Relaxed structures from a DFT study of Cl on Te's site at the coherent twin boundary on (111) in ZnTe (F-43m)

They can include metastable forms and reference structures, such as a clean host or a free molecule. Learned potentials proposed many of the starting structures, and made any amorphous part.

A guest at one site (ClTe119Zn120, charge +1), relaxed in r2SCAN:
240
Lattice="12.9704 -7.4884 0 0 14.9769 0 0 0 35.3345" pbc="T T T"
Te 10.804 -3.741 2.621
Te 4.325 -0.001 2.626
Te 8.651 -0.001 2.621
Te 2.162 3.746 2.626
Te 6.491 3.747 2.621
Te 10.807 3.741 2.621
Te -0.001 7.492 2.621
Te 4.325 7.492 2.621
Te 8.643 7.488 2.621
Te 2.162 11.226 2.621
Te 6.488 11.23 2.621
Te -0.001 14.976 2.626
Zn 12.963 -4.988 3.478
Zn 6.492 -1.252 3.486
Zn 10.812 -1.246 3.5
Zn 4.332 2.501 3.478
Zn 8.647 2.492 3.5
Zn 12.967 2.498 3.5
Zn 2.162 6.248 3.486
Zn 6.482 6.242 3.5
Zn 10.802 6.237 3.486
Zn 4.327 9.986 3.5
Zn 8.647 9.981 3.5
Zn 2.162 13.719 3.478
Te 6.502 -1.258 6.144
Te 10.792 6.231 6.144
Te 2.162 6.259 6.144
Te 12.933 -4.971 6.159
Te 10.813 -1.247 6.157
Te 4.361 2.518 6.159
Te 8.646 2.492 6.157
Te 12.967 2.498 6.157
Te 6.481 6.242 6.157
Te 4.327 9.987 6.157
Te 8.648 9.98 6.157
Te 2.162 13.685 6.158
Zn 2.162 1.248 6.6
Zn 4.361 -2.502 7.042
Zn 8.661 -2.504 7.048
Zn 6.509 1.218 7.043
Zn 0.014 5.028 7.043
Zn 4.31 5.027 7.042
Zn 8.634 4.984 7.048
Zn 12.933 4.986 7.042
Zn 10.785 8.707 7.043
Zn 2.162 8.752 7.048
Zn 10.809 1.248 7.05
Zn 6.485 8.736 7.05
Te 10.851 -6.258 9.699
Te 4.318 -2.452 9.699
Te 8.657 -2.502 9.704
Te 6.443 1.231 9.699
Te 10.808 1.248 9.707
Te 0.036 4.964 9.699
Te 4.287 4.965 9.699
Te 8.637 4.986 9.704
Te 2.162 8.748 9.704
Te 6.486 8.736 9.707
Te 0.005 12.525 9.699
Cl 2.162 1.248 9.939
Zn 8.666 -5 10.598
Zn 12.956 -4.984 10.643
Zn 6.503 -1.258 10.615
Zn 10.824 -1.261 10.598
Zn 4.341 2.507 10.644
Zn 8.629 2.489 10.598
Zn 6.47 6.228 10.598
Zn 10.79 6.23 10.615
Zn 2.161 6.261 10.615
Zn 0.003 10.003 10.598
Zn 4.321 10.003 10.598
Zn 2.162 13.703 10.645
Te 6.493 -1.253 13.246
Te 10.817 -1.25 13.235
Te 8.641 2.49 13.235
Te 12.968 2.504 13.235
Te 2.162 6.249 13.246
Te 6.477 6.239 13.235
Te 10.801 6.236 13.246
Te 4.326 9.992 13.235
Te 8.652 9.979 13.235
Te 2.162 -1.225 13.253
Te 0.02 2.485 13.253
Te 4.303 2.485 13.253
Zn 10.807 -3.744 14.122
Zn 4.342 -0.01 14.149
Zn 8.655 -0.003 14.132
Zn 12.969 0.008 14.132
Zn 6.487 3.745 14.122
Zn 10.802 3.738 14.132
Zn 2.161 3.765 14.149
Zn 4.325 7.496 14.132
Zn 8.639 7.486 14.132
Zn 12.952 7.478 14.149
Zn 2.162 11.231 14.122
Zn 6.491 11.227 14.132
Te 6.488 -3.746 16.769
Te 10.813 -3.747 16.761
Te 4.325 -0.001 16.778
Te 8.65 -0.002 16.769
Te 2.162 3.746 16.779
Te 6.481 3.742 16.761
Te 10.806 3.742 16.769
Te 0 7.492 16.769
Te 4.324 7.492 16.769
Te 8.644 7.487 16.769
Te 12.968 7.487 16.778
Te 2.162 11.238 16.761
Zn 8.651 -2.498 17.654
Zn 12.967 -2.492 17.659
Zn 2.162 1.248 17.661
Zn 6.491 1.248 17.658
Zn 10.809 1.248 17.661
Zn 4.327 4.997 17.659
Zn 8.643 4.99 17.654
Zn 12.968 4.987 17.659
Zn 2.162 8.741 17.654
Zn 6.485 8.736 17.661
Zn 10.803 8.737 17.659
Zn 4.326 12.476 17.658
Te 10.808 -6.24 20.297
Te 4.324 -2.497 20.297
Te 8.649 -2.497 20.294
Te 2.162 1.248 20.3
Te 6.486 1.248 20.297
Te 10.809 1.248 20.299
Te -0.001 4.993 20.297
Te 4.324 4.993 20.297
Te 8.645 4.991 20.294
Te 2.162 8.738 20.294
Te 6.485 8.736 20.299
Te 0 12.479 20.297
Zn 8.647 -4.992 21.183
Zn 2.162 -1.249 21.182
Zn 6.487 -1.249 21.18
Zn 10.808 -1.248 21.183
Zn -0.001 2.497 21.182
Zn 4.324 2.497 21.182
Zn 8.647 2.496 21.183
Zn 2.162 6.242 21.18
Zn 6.486 6.24 21.183
Zn 10.807 6.239 21.18
Zn 0 9.984 21.183
Zn 4.323 9.984 21.183
Te 8.647 -4.992 23.825
Te 2.162 -1.249 23.824
Te 6.486 -1.248 23.823
Te 10.809 -1.248 23.825
Te 0 2.496 23.824
Te 4.324 2.496 23.824
Te 8.647 2.496 23.825
Te 2.162 6.241 23.823
Te 6.485 6.24 23.825
Te 10.808 6.24 23.823
Te 0 9.984 23.825
Te 4.323 9.984 23.825
Zn 6.485 -3.744 24.712
Zn 10.809 -3.744 24.712
Zn 0 0 24.711
Zn 4.324 0 24.711
Zn 8.647 0 24.712
Zn 2.162 3.744 24.711
Zn 6.485 3.744 24.712
Zn 10.809 3.744 24.712
Zn 0 7.488 24.712
Zn 4.323 7.488 24.712
Zn 8.647 7.488 24.712
Zn 2.162 11.232 24.712
Te 6.486 -3.744 27.368
Te 10.809 -3.745 27.368
Te 0 0 27.367
Te 4.324 0 27.367
Te 8.647 0 27.368
Te 2.162 3.744 27.367
Te 6.485 3.744 27.368
Te 10.809 3.744 27.368
Te 0 7.488 27.368
Te 4.323 7.488 27.368
Te 8.647 7.488 27.368
Te 2.162 11.233 27.368
Zn 8.647 -4.993 28.25
Zn 2.162 -1.248 28.25
Zn 6.485 -1.248 28.25
Zn 10.809 -1.248 28.25
Zn 0.001 2.496 28.25
Zn 4.324 2.496 28.25
Zn 8.647 2.496 28.25
Zn 2.162 6.24 28.25
Zn 6.485 6.24 28.25
Zn 10.809 6.24 28.25
Zn 0 9.985 28.25
Zn 4.324 9.985 28.25
Te 8.648 -4.993 30.898
Te 2.162 -1.248 30.899
Te 6.485 -1.248 30.898
Te 10.809 -1.249 30.898
Te 0 2.496 30.899
Te 4.324 2.496 30.899
Te 8.647 2.496 30.898
Te 2.162 6.24 30.898
Te 6.485 6.24 30.898
Te 10.809 6.24 30.898
Te 0 9.985 30.898
Te 4.324 9.985 30.898
Zn 10.809 -6.241 31.774
Zn 4.324 -2.496 31.774
Zn 8.647 -2.496 31.773
Zn 2.162 1.248 31.773
Zn 6.485 1.248 31.774
Zn 10.809 1.248 31.772
Zn 0.001 4.992 31.774
Zn 4.323 4.992 31.774
Zn 8.647 4.992 31.773
Zn 2.162 8.737 31.773
Zn 6.485 8.736 31.772
Zn 0 12.481 31.774
Te 10.809 -6.241 34.428
Te 4.324 -2.496 34.428
Te 8.647 -2.496 34.426
Te 2.162 1.248 34.428
Te 6.486 1.247 34.428
Te 10.809 1.248 34.425
Te 0.001 4.993 34.428
Te 4.323 4.993 34.428
Te 8.647 4.992 34.426
Te 2.162 8.736 34.426
Te 6.485 8.736 34.425
Te -0.001 12.481 34.428
Zn 6.486 -3.746 35.299
Zn 10.809 -3.744 35.297
Zn 0 0 35.299
Zn 4.323 0 35.299
Zn 8.649 0 35.299
Zn 2.162 3.744 35.299
Zn 6.486 3.744 35.297
Zn 10.808 3.743 35.299
Zn -0.001 7.49 35.299
Zn 4.324 7.49 35.299
Zn 8.645 7.488 35.299
Zn 2.162 11.232 35.297

A guest at one site (ClTe119Zn120, charge +1), relaxed in r2SCAN:
240
Lattice="12.9704 -7.4884 0 0 14.9769 0 0 0 35.3345" pbc="T T T"
Te 10.811 -3.751 2.639
Te 4.319 -0.002 2.643
Te 8.647 -0.004 2.628
Te 12.967 -0.001 2.626
Te 2.158 3.741 2.643
Te 10.802 3.739 2.624
Te 4.321 7.49 2.628
Te 8.639 7.485 2.624
Te 12.965 7.485 2.636
Te 2.157 11.238 2.639
Te 6.483 11.23 2.626
Te 6.466 3.733 2.653
Zn 6.488 -1.252 3.497
Zn 10.809 -1.251 3.501
Zn 2.156 -1.242 3.513
Zn 0.002 2.488 3.513
Zn 4.303 2.484 3.539
Zn 8.642 2.492 3.5
Zn 12.964 2.494 3.498
Zn 2.159 6.244 3.497
Zn 6.479 6.238 3.5
Zn 10.798 6.234 3.492
Zn 4.321 9.986 3.501
Zn 8.643 9.98 3.498
Te 10.794 6.232 6.146
Te 12.949 -4.992 6.19
Te 6.491 -1.252 6.154
Te 10.808 -1.252 6.158
Te 4.289 2.476 6.226
Te 8.645 2.494 6.157
Te 12.962 2.487 6.153
Te 2.161 6.248 6.154
Te 6.483 6.24 6.157
Te 4.32 9.985 6.158
Te 8.635 9.982 6.153
Te 2.152 13.71 6.19
Zn 4.34 -2.502 7.036
Zn 8.651 -2.504 7.043
Zn 2.108 1.217 7.009
Zn 6.491 1.242 7.017
Zn 10.805 1.242 7.045
Zn 0.004 5.009 7.037
Zn 4.322 5 7.017
Zn 8.639 4.987 7.044
Zn 12.941 4.975 7.03
Zn 2.158 8.744 7.042
Zn 6.478 8.736 7.045
Zn 10.779 8.719 7.03
Cl 1.94 1.121 9.626
Te 8.658 -2.496 9.703
Te 4.312 -2.445 9.696
Te 6.521 1.214 9.689
Te 10.832 1.233 9.704
Te 0.038 4.956 9.696
Te 4.312 5.04 9.689
Te 8.635 4.985 9.705
Te 12.942 5 9.689
Te 2.167 8.746 9.703
Te 10.802 8.708 9.689
Te 6.484 8.764 9.704
Zn 8.655 -4.985 10.604
Zn 12.92 -5.014 10.577
Zn 6.499 -1.275 10.63
Zn 10.83 -1.269 10.6
Zn 8.685 2.49 10.605
Zn 10.783 6.226 10.616
Zn 2.145 6.265 10.629
Zn 6.499 6.276 10.605
Zn 0.01 9.988 10.604
Zn 4.316 10.013 10.6
Zn 2.118 13.69 10.58
Zn 4.722 2.726 10.749
Te 8.664 -4.993 13.239
Te 2.167 -1.205 13.204
Te 10.83 -1.248 13.236
Te 0.04 2.479 13.203
Te 8.658 2.497 13.242
Te 6.491 6.249 13.242
Te 10.81 6.241 13.248
Te 0.009 9.999 13.239
Te 4.334 10.003 13.236
Te 6.51 -1.252 13.254
Te 4.325 2.497 13.28
Te 2.171 6.263 13.254
Zn 6.503 -3.751 14.14
Zn 10.833 -3.748 14.108
Zn 4.351 -0.025 14.134
Zn 8.673 0.003 14.137
Zn 10.817 3.747 14.14
Zn 2.153 3.779 14.134
Zn 6.514 3.761 14.15
Zn 0.004 7.507 14.14
Zn 4.339 7.509 14.137
Zn 8.654 7.494 14.14
Zn 12.966 7.487 14.138
Zn 2.171 11.255 14.109
Te 6.498 -3.742 16.775
Te 10.83 -3.745 16.751
Te 0.009 0.005 16.769
Te 4.332 0.005 16.767
Te 8.661 0.002 16.773
Te 2.17 3.749 16.767
Te 10.817 3.748 16.776
Te 6.496 3.75 16.78
Te 0.009 7.498 16.775
Te 4.333 7.5 16.773
Te 8.655 7.494 16.776
Te 2.172 11.251 16.751
Zn 10.817 -6.234 17.659
Zn 4.335 -2.494 17.659
Zn 8.667 -2.498 17.652
Zn 6.498 1.249 17.659
Zn 2.169 1.252 17.659
Zn 10.818 1.254 17.668
Zn 0.008 5 17.659
Zn 4.331 5.003 17.659
Zn 8.66 5 17.668
Zn 6.495 8.741 17.668
Zn 2.17 8.754 17.653
Zn 0.01 12.485 17.659
Te 10.818 -6.236 20.298
Te 4.332 -2.492 20.298
Te 8.659 -2.495 20.294
Te 2.17 1.253 20.297
Te 6.493 1.251 20.298
Te 10.816 1.252 20.305
Te 0.008 4.997 20.298
Te 4.33 4.997 20.298
Te 8.655 4.996 20.305
Te 2.169 8.746 20.294
Te 6.493 8.741 20.305
Te 0.009 12.486 20.298
Zn 8.656 -4.988 21.188
Zn 2.17 -1.244 21.186
Zn 6.496 -1.247 21.182
Zn 10.817 -1.245 21.187
Zn 0.008 2.501 21.186
Zn 4.331 2.501 21.185
Zn 8.653 2.499 21.189
Zn 2.169 6.249 21.182
Zn 6.491 6.244 21.189
Zn 10.818 6.245 21.187
Zn 0.008 9.99 21.188
Zn 4.33 9.99 21.187
Te 8.653 -4.99 23.829
Te 2.168 -1.244 23.828
Te 6.492 -1.246 23.825
Te 10.815 -1.246 23.829
Te 0.006 2.499 23.828
Te 4.329 2.499 23.827
Te 8.652 2.498 23.83
Te 2.167 6.245 23.825
Te 6.49 6.243 23.83
Te 10.815 6.244 23.829
Te 0.006 9.988 23.829
Te 4.329 9.988 23.829
Zn 6.491 -3.741 24.717
Zn 10.815 -3.742 24.718
Zn 0.006 0.003 24.718
Zn 4.33 0.002 24.716
Zn 8.652 0.002 24.718
Zn 2.167 3.748 24.716
Zn 6.49 3.747 24.718
Zn 10.813 3.747 24.718
Zn 0.006 7.491 24.717
Zn 4.328 7.492 24.718
Zn 8.652 7.491 24.718
Zn 2.167 11.236 24.718
Te 6.489 -3.742 27.373
Te 10.812 -3.743 27.373
Te 0.002 0.001 27.374
Te 4.327 0.001 27.372
Te 8.65 0.001 27.374
Te 2.165 3.747 27.372
Te 6.488 3.745 27.374
Te 10.811 3.746 27.374
Te 0.004 7.49 27.373
Te 4.326 7.491 27.374
Te 8.65 7.489 27.374
Te 2.165 11.235 27.373
Zn 8.65 -4.991 28.257
Zn 2.165 -1.246 28.258
Zn 6.488 -1.247 28.259
Zn 10.812 -1.247 28.257
Zn 0.004 2.498 28.258
Zn 4.326 2.497 28.258
Zn 8.649 2.497 28.258
Zn 2.165 6.242 28.259
Zn 6.487 6.242 28.258
Zn 10.811 6.241 28.26
Zn 0.003 9.987 28.257
Zn 4.326 9.987 28.257
Te 8.648 -4.993 30.905
Te 2.162 -1.247 30.906
Te 6.487 -1.248 30.908
Te 10.811 -1.249 30.905
Te 0.001 2.496 30.906
Te 4.324 2.496 30.906
Te 8.646 2.495 30.906
Te 2.163 6.241 30.908
Te 6.484 6.24 30.906
Te 10.806 6.239 30.908
Te 0.001 9.986 30.905
Te 4.324 9.987 30.905
Zn 10.81 -6.241 31.782
Zn 4.323 -2.494 31.784
Zn 8.649 -2.497 31.783
Zn 2.162 1.248 31.783
Zn 6.485 1.248 31.785
Zn 10.809 1.248 31.779
Zn 0.002 4.991 31.784
Zn 4.323 4.991 31.785
Zn 8.643 4.99 31.786
Zn 2.162 8.739 31.783
Zn 6.485 8.737 31.779
Zn 0 12.482 31.782
Te 4.321 -2.494 34.438
Te 8.649 -2.5 34.437
Te 2.16 1.247 34.438
Te 6.482 1.246 34.44
Te 10.807 1.246 34.431
Te 0.001 4.989 34.438
Te 4.32 4.991 34.44
Te 8.637 4.986 34.441
Te 12.967 4.992 34.436
Te 2.16 8.74 34.437
Te 6.483 8.736 34.431
Te 10.807 8.734 34.436
Zn 6.484 -3.745 35.305
Zn 10.811 -3.748 35.314
Zn 4.32 0.001 35.316
Zn 8.647 -0.003 35.307
Zn 2.161 3.741 35.316
Zn 6.475 3.738 35.325
Zn 10.804 3.742 35.304
Zn -0.001 7.488 35.305
Zn 4.321 7.49 35.307
Zn 8.643 7.486 35.304
Zn 2.159 11.237 35.314
Zn -0.001 14.976 35.31

A guest at one site (ClTe119Zn120, charge +1), relaxed in r2SCAN:
240
Lattice="12.9704 -7.4884 0 0 14.9769 0 0 0 35.3345" pbc="T T T"
Te 10.823 -3.762 2.646
Te 4.324 -0.01 2.636
Te 8.651 -0.01 2.623
Te 2.162 3.734 2.641
Te 6.472 3.726 2.645
Te 10.806 3.734 2.622
Te 0 7.481 2.623
Te 4.324 7.481 2.623
Te 8.643 7.478 2.623
Te 2.162 11.231 2.634
Te 6.488 11.222 2.622
Te 0 14.967 2.636
Zn 6.492 -1.26 3.491
Zn 10.812 -1.258 3.496
Zn 0.015 2.477 3.529
Zn 4.309 2.477 3.529
Zn 8.647 2.485 3.495
Zn 12.969 2.489 3.495
Zn 2.162 6.237 3.493
Zn 6.483 6.23 3.496
Zn 10.803 6.229 3.491
Zn 4.326 9.977 3.495
Zn 8.648 9.974 3.495
Zn 2.162 13.727 3.509
Te 6.495 -1.26 6.147
Te 10.799 6.229 6.147
Te 10.809 -1.259 6.153
Te 0.02 2.471 6.211
Te 4.305 2.471 6.21
Te 8.652 2.487 6.151
Te 12.967 2.484 6.151
Te 2.162 6.239 6.151
Te 6.485 6.23 6.153
Te 4.327 9.972 6.151
Te 8.642 9.976 6.151
Te 2.162 13.7 6.182
Zn 8.652 -2.508 7.038
Zn 6.498 1.235 7.013
Zn 10.811 1.237 7.039
Zn 0.002 4.99 7.014
Zn 4.322 4.99 7.014
Zn 8.642 4.98 7.038
Zn 12.949 4.973 7.028
Zn 2.162 8.737 7.037
Zn 6.484 8.725 7.039
Zn 10.797 8.723 7.013
Zn 4.345 12.461 7.028
Zn 2.163 1.189 7.069
Cl 2.166 1.079 9.592
Te 4.329 -2.472 9.687
Te 8.658 -2.502 9.7
Te 6.509 1.209 9.683
Te 10.821 1.255 9.7
Te 0.023 5.01 9.685
Te 4.3 5.008 9.685
Te 8.636 4.986 9.7
Te 12.966 5.018 9.687
Te 2.162 8.744 9.699
Te 6.473 8.743 9.7
Te 10.785 8.697 9.683
Zn 2.163 -1.243 10.538
Zn 6.499 -1.279 10.619
Zn 10.807 -1.236 10.599
Zn 8.662 2.494 10.6
Zn 10.795 6.209 10.619
Zn 2.162 6.269 10.631
Zn 6.486 6.251 10.599
Zn 0.01 10.001 10.597
Zn 4.314 10 10.598
Zn 8.631 9.982 10.6
Zn 12.685 -4.846 10.691
Zn 4.603 2.638 10.688
Te 8.65 -4.994 13.238
Te 6.496 -1.252 13.247
Te 2.162 -1.205 13.178
Te 10.815 -1.244 13.237
Te 8.643 2.495 13.238
Te 12.969 2.512 13.234
Te 6.478 6.244 13.237
Te 10.798 6.236 13.247
Te 4.325 10 13.234
Te 0.018 2.487 13.255
Te 4.305 2.487 13.253
Te 2.162 6.266 13.253
Zn 6.49 -3.748 14.137
Zn 10.802 -3.736 14.133
Zn 4.333 -0.025 14.131
Zn 8.655 0.002 14.136
Zn 12.962 0.021 14.137
Zn 10.804 3.741 14.137
Zn 2.162 3.786 14.137
Zn 6.492 3.752 14.133
Zn 4.331 7.509 14.137
Zn 8.639 7.491 14.136
Zn 12.961 7.463 14.131
Zn 2.162 11.26 14.097
Te 2.162 11.251 16.742
Te 6.487 -3.743 16.772
Te 10.812 -3.742 16.767
Te 0.001 0.002 16.763
Te 4.322 0.002 16.763
Te 8.649 0.002 16.771
Te 2.162 3.748 16.768
Te 6.481 3.746 16.767
Te 10.807 3.745 16.772
Te 0 7.498 16.771
Te 4.324 7.498 16.771
Te 8.644 7.49 16.771
Zn 2.162 8.755 17.648
Zn 10.807 -6.24 17.656
Zn 4.323 -2.496 17.656
Zn 8.648 -2.494 17.66
Zn 2.162 1.249 17.656
Zn 6.486 1.249 17.656
Zn 10.807 1.252 17.666
Zn 0 5.001 17.659
Zn 4.324 5.001 17.659
Zn 8.645 4.994 17.659
Zn 6.486 8.74 17.666
Zn 0 12.481 17.656
Te 10.81 -6.24 20.295
Te 4.323 -2.494 20.295
Te 8.649 -2.496 20.298
Te 2.162 1.25 20.294
Te 6.484 1.249 20.295
Te 10.808 1.25 20.302
Te 0.001 4.995 20.297
Te 4.323 4.995 20.297
Te 8.645 4.993 20.298
Te 2.162 8.745 20.289
Te 6.485 8.738 20.302
Te 0.001 12.483 20.295
Zn 8.648 -4.992 21.186
Zn 2.162 -1.247 21.183
Zn 6.485 -1.248 21.182
Zn 10.809 -1.247 21.186
Zn 0 2.498 21.183
Zn 4.323 2.498 21.183
Zn 8.645 2.497 21.186
Zn 2.162 6.248 21.18
Zn 6.485 6.241 21.186
Zn 10.808 6.241 21.182
Zn 0.001 9.987 21.185
Zn 4.323 9.987 21.185
Te 8.648 -4.993 23.827
Te 2.162 -1.248 23.825
Te 6.485 -1.249 23.825
Te 10.809 -1.249 23.827
Te 0.001 2.496 23.825
Te 4.323 2.496 23.825
Te 8.646 2.495 23.827
Te 2.162 6.242 23.823
Te 6.485 6.239 23.827
Te 10.809 6.24 23.825
Te 0 9.985 23.826
Te 4.323 9.985 23.826
Zn 6.486 -3.745 24.715
Zn 10.809 -3.746 24.716
Zn 0 -0.001 24.715
Zn 4.324 -0.001 24.715
Zn 8.647 -0.002 24.716
Zn 2.162 3.745 24.713
Zn 6.484 3.743 24.716
Zn 10.808 3.744 24.715
Zn 0.001 7.488 24.715
Zn 4.323 7.488 24.715
Zn 8.647 7.487 24.716
Zn 2.162 11.233 24.715
Te 10.81 -3.748 27.371
Te 4.324 -0.003 27.371
Te 8.647 -0.004 27.371
Te 2.162 3.742 27.369
Te 6.485 3.741 27.371
Te 10.808 3.742 27.37
Te 0.001 7.486 27.371
Te 4.323 7.486 27.371
Te 8.647 7.485 27.371
Te 2.162 11.231 27.37
Te 6.486 11.23 27.37
Te -0.001 14.974 27.371
Zn 6.486 -1.252 28.257
Zn 10.81 -1.252 28.255
Zn 0.001 2.493 28.255
Zn 4.323 2.493 28.255
Zn 8.647 2.493 28.255
Zn 2.162 6.238 28.257
Zn 6.485 6.237 28.255
Zn 10.808 6.237 28.257
Zn 0 9.982 28.255
Zn 4.324 9.982 28.255
Zn 8.648 9.981 28.255
Zn 2.162 13.727 28.255
Te 6.488 -1.254 30.906
Te 10.811 -1.254 30.903
Te 0.001 2.49 30.903
Te 4.323 2.49 30.903
Te 8.646 2.49 30.903
Te 2.162 6.236 30.905
Te 6.484 6.234 30.903
Te 10.807 6.234 30.906
Te 0 9.981 30.902
Te 4.323 9.981 30.902
Te 8.648 9.979 30.903
Te 2.162 13.724 30.903
Zn 8.651 -2.503 31.783
Zn 2.162 1.243 31.781
Zn 6.485 1.242 31.781
Zn 10.809 1.243 31.776
Zn 0.001 4.986 31.782
Zn 4.323 4.986 31.782
Zn 8.644 4.985 31.782
Zn 2.162 8.733 31.78
Zn 6.485 8.731 31.776
Zn 10.81 8.731 31.781
Zn 0 12.477 31.78
Zn 4.324 12.477 31.78
Te 8.654 -2.508 34.437
Te 2.162 1.241 34.435
Te 6.485 1.239 34.435
Te 10.809 1.241 34.428
Te 0.002 4.983 34.436
Te 4.322 4.983 34.436
Te 8.64 4.981 34.437
Te 2.162 8.734 34.433
Te 6.485 8.729 34.428
Te 10.809 8.728 34.435
Te 0 12.475 34.434
Te 4.324 12.475 34.434
Zn 10.816 -3.756 35.319
Zn 4.323 -0.006 35.31
Zn 8.649 -0.009 35.302
Zn 2.162 3.734 35.314
Zn 6.478 3.732 35.319
Zn 10.807 3.737 35.302
Zn 0.001 7.482 35.302
Zn 4.323 7.482 35.302
Zn 8.645 7.479 35.302
Zn 2.162 11.23 35.31
Zn 6.487 11.225 35.302
Zn 0.001 14.971 35.31
